Relaxed surfaces of Pt5GeSb (P4/mmm)

Miller indices refer to the conventional cell with roughly a = 4.0 Å, c = 7.4 Å. A slab's termination, or an adsorbate's site, needn't be the most stable one. Unless it was free, the lattice is the bulk crystal's, which may come from another functional.

A (112) slab (4 Ge, 20 Pt and 4 Sb atoms), relaxed in RPBE with the first 14 atoms held:
28
Lattice="5.7338 0 0 0 9.3562 0 0 0 21.4355" pbc="T T F"
Pt 1.433 1.515 9.405
Pt 4.3 1.515 9.405
Sb 0 4.085 9.585
Pt 2.867 4.085 9.585
Ge 0 8.764 9.585
Pt 1.433 6.656 9.765
Pt 4.3 6.656 9.765
Pt 1.433 9.114 11.671
Pt 4.3 9.114 11.671
Pt 0 2.329 11.85
Sb 2.867 2.329 11.85
Ge 2.867 7.007 11.85
Pt 1.433 4.899 12.03
Pt 4.3 4.899 12.03
Ge 2.867 1.233 7.255
Pt 1.375 3.391 7.262
Pt 4.359 3.391 7.262
Pt 0 5.936 7.3
Sb 2.867 5.914 7.318
Pt 1.462 8.444 7.57
Pt 4.272 8.444 7.57
Pt 1.405 7.326 13.866
Pt 4.329 7.326 13.866
Sb 0 0.5 14.118
Pt 2.867 0.478 14.136
Pt 1.492 3.023 14.174
Pt 4.242 3.023 14.174
Ge 0 5.181 14.181

A (112) slab with O added as an adsorbate (4 Ge, 1 O, 20 Pt and 4 Sb atoms), relaxed in RPBE with the first 14 atoms held:
29
Lattice="5.7338 0 0 0 9.3562 0 0 0 21.4355" pbc="T T F"
Ge 2.867 1.233 6.005
Pt 1.375 3.391 6.012
Pt 4.359 3.391 6.012
Pt 0 5.936 6.05
Sb 2.867 5.914 6.068
Pt 1.462 8.444 6.32
Pt 4.272 8.444 6.32
Pt 1.433 1.515 8.155
Pt 4.3 1.515 8.155
Sb 0 4.085 8.335
Pt 2.867 4.085 8.335
Ge 0 8.764 8.335
Pt 1.433 6.656 8.515
Pt 4.3 6.656 8.515
Pt 1.436 9.15 10.369
Pt 4.298 9.15 10.369
Sb 2.867 2.296 10.539
Ge 2.867 6.983 10.59
Pt 1.418 4.88 10.807
Pt 4.316 4.88 10.807
Pt 0 2.269 10.911
Pt 1.415 7.432 12.608
Pt 4.318 7.432 12.608
Pt 2.867 0.594 12.757
Ge 0 5.352 12.935
Sb 0 0.471 13.002
Pt 1.451 3.203 13.117
Pt 4.283 3.203 13.117
O 2.867 3.556 14.454

A (112) slab with O added as an adsorbate (4 Ge, 1 O, 20 Pt and 4 Sb atoms), relaxed in RPBE with the first 14 atoms held:
29
Lattice="5.7338 0 0 0 9.3562 0 0 0 21.4355" pbc="T T F"
Ge 2.867 1.233 6.005
Pt 1.375 3.391 6.012
Pt 4.359 3.391 6.012
Pt 0 5.936 6.05
Sb 2.867 5.914 6.068
Pt 1.462 8.444 6.32
Pt 4.272 8.444 6.32
Pt 1.433 1.515 8.155
Pt 4.3 1.515 8.155
Sb 0 4.085 8.335
Pt 2.867 4.085 8.335
Ge 0 8.764 8.335
Pt 1.433 6.656 8.515
Pt 4.3 6.656 8.515
Pt 1.404 9.154 10.402
Pt 4.206 0.028 10.457
Ge 2.888 7.017 10.518
Pt 0.216 2.333 10.601
Pt 4.309 4.745 10.759
Pt 1.454 4.831 10.782
Sb 2.917 2.453 11.377
Pt 1.435 7.1 12.57
Pt 4.268 7.075 12.564
Sb 5.704 0.034 12.838
Ge 0.002 5.076 12.801
Pt 2.857 0.063 13.053
Pt 1.422 2.211 13.648
Pt 4.231 2.245 13.701
O 5.712 3.792 14.101

A (112) slab with OH added as an adsorbate (4 Ge, 1 H, 1 O, 20 Pt and 4 Sb atoms), relaxed in RPBE with the first 14 atoms held:
30
Lattice="5.7338 0 0 0 9.3562 0 0 0 21.4355" pbc="T T F"
Ge 2.867 1.233 6.005
Pt 1.375 3.391 6.012
Pt 4.359 3.391 6.012
Pt 0 5.936 6.05
Sb 2.867 5.914 6.068
Pt 1.462 8.444 6.32
Pt 4.272 8.444 6.32
Pt 1.433 1.515 8.155
Pt 4.3 1.515 8.155
Sb 0 4.085 8.335
Pt 2.867 4.085 8.335
Ge 0 8.764 8.335
Pt 1.433 6.656 8.515
Pt 4.3 6.656 8.515
Pt 1.438 9.14 10.38
Pt 4.295 9.14 10.38
Sb 2.867 2.29 10.585
Ge 2.867 6.986 10.585
Pt 1.417 4.893 10.767
Pt 4.316 4.893 10.767
Pt 0 2.264 10.885
Pt 1.421 7.337 12.619
Pt 4.312 7.337 12.619
Pt 2.867 0.502 12.798
Sb 0 0.354 12.928
Ge 0 5.267 12.894
Pt 1.44 3.104 13.033
Pt 4.294 3.104 13.033
O 2.867 3.494 14.598
H 2.867 4.462 14.72

A (112) slab with OH added as an adsorbate (4 Ge, 1 H, 1 O, 20 Pt and 4 Sb atoms), relaxed in RPBE with the first 14 atoms held:
30
Lattice="5.7338 0 0 0 9.3562 0 0 0 21.4355" pbc="T T F"
Ge 2.867 1.233 6.005
Pt 1.375 3.391 6.012
Pt 4.359 3.391 6.012
Pt 0 5.936 6.05
Sb 2.867 5.914 6.068
Pt 1.462 8.444 6.32
Pt 4.272 8.444 6.32
Pt 1.433 1.515 8.155
Pt 4.3 1.515 8.155
Sb 0 4.085 8.335
Pt 2.867 4.085 8.335
Ge 0 8.764 8.335
Pt 1.433 6.656 8.515
Pt 4.3 6.656 8.515
Pt 1.439 9.163 10.379
Sb 2.794 2.289 10.484
Pt 4.333 9.258 10.513
Pt 0.036 2.439 10.552
Ge 2.898 7.06 10.579
Pt 1.499 4.941 10.846
Pt 4.375 5.016 10.924
Pt 1.301 7.343 12.523
Pt 4.199 7.623 12.692
Pt 3.971 2.918 12.78
Pt 2.371 0.545 12.955
Sb 5.441 0.667 13.012
Pt 1.24 3.148 13.043
Ge 5.707 5.276 13.037
H 3.656 5.512 14.365
O 4.477 6.045 14.36

A (112) slab with OH added as an adsorbate (4 Ge, 1 H, 1 O, 20 Pt and 4 Sb atoms), relaxed in RPBE with the first 14 atoms held:
30
Lattice="5.7338 0 0 0 9.3562 0 0 0 21.4355" pbc="T T F"
Ge 2.867 1.233 6.005
Pt 1.375 3.391 6.012
Pt 4.359 3.391 6.012
Pt 0 5.936 6.05
Sb 2.867 5.914 6.068
Pt 1.462 8.444 6.32
Pt 4.272 8.444 6.32
Pt 1.433 1.515 8.155
Pt 4.3 1.515 8.155
Sb 0 4.085 8.335
Pt 2.867 4.085 8.335
Ge 0 8.764 8.335
Pt 1.433 6.656 8.515
Pt 4.3 6.656 8.515
Pt 1.425 9.238 10.431
Pt 4.283 9.257 10.431
Pt 5.714 2.487 10.466
Sb 2.84 2.375 10.557
Ge 2.893 7.044 10.558
Pt 1.463 4.955 10.868
Pt 4.353 4.966 11.107
Pt 1.411 7.269 12.581
Pt 4.274 7.422 12.624
Sb 5.692 0.358 12.911
Pt 4.262 2.676 12.863
Pt 1.472 2.942 12.857
Pt 2.649 0.388 13.031
Ge 0.109 5.181 13.15
O 5.534 5.176 14.958
H 5.295 4.285 15.271

A (112) slab (4 Ge, 20 Pt and 4 Sb atoms), relaxed in RPBE with the first 14 atoms held:
28
Lattice="5.7338 0 0 0 9.3562 0 0 0 21.4355" pbc="T T F"
Ge 2.867 1.233 6.005
Pt 1.375 3.391 6.012
Pt 4.359 3.391 6.012
Pt 0 5.936 6.05
Sb 2.867 5.914 6.068
Pt 1.462 8.444 6.32
Pt 4.272 8.444 6.32
Pt 1.433 1.515 8.155
Pt 4.3 1.515 8.155
Sb 0 4.085 8.335
Pt 2.867 4.085 8.335
Ge 0 8.764 8.335
Pt 1.433 6.656 8.515
Pt 4.3 6.656 8.515
Pt 1.432 9.242 10.432
Pt 4.301 9.242 10.432
Pt 0 2.449 10.503
Sb 2.867 2.392 10.635
Ge 2.867 7.083 10.578
Pt 1.424 4.997 10.86
Pt 4.31 4.997 10.86
Pt 1.411 7.409 12.601
Pt 4.322 7.409 12.601
Pt 2.867 0.516 12.938
Sb 0 0.563 12.88
Pt 1.481 3.043 12.917
Pt 4.253 3.043 12.917
Ge 0 5.244 12.985
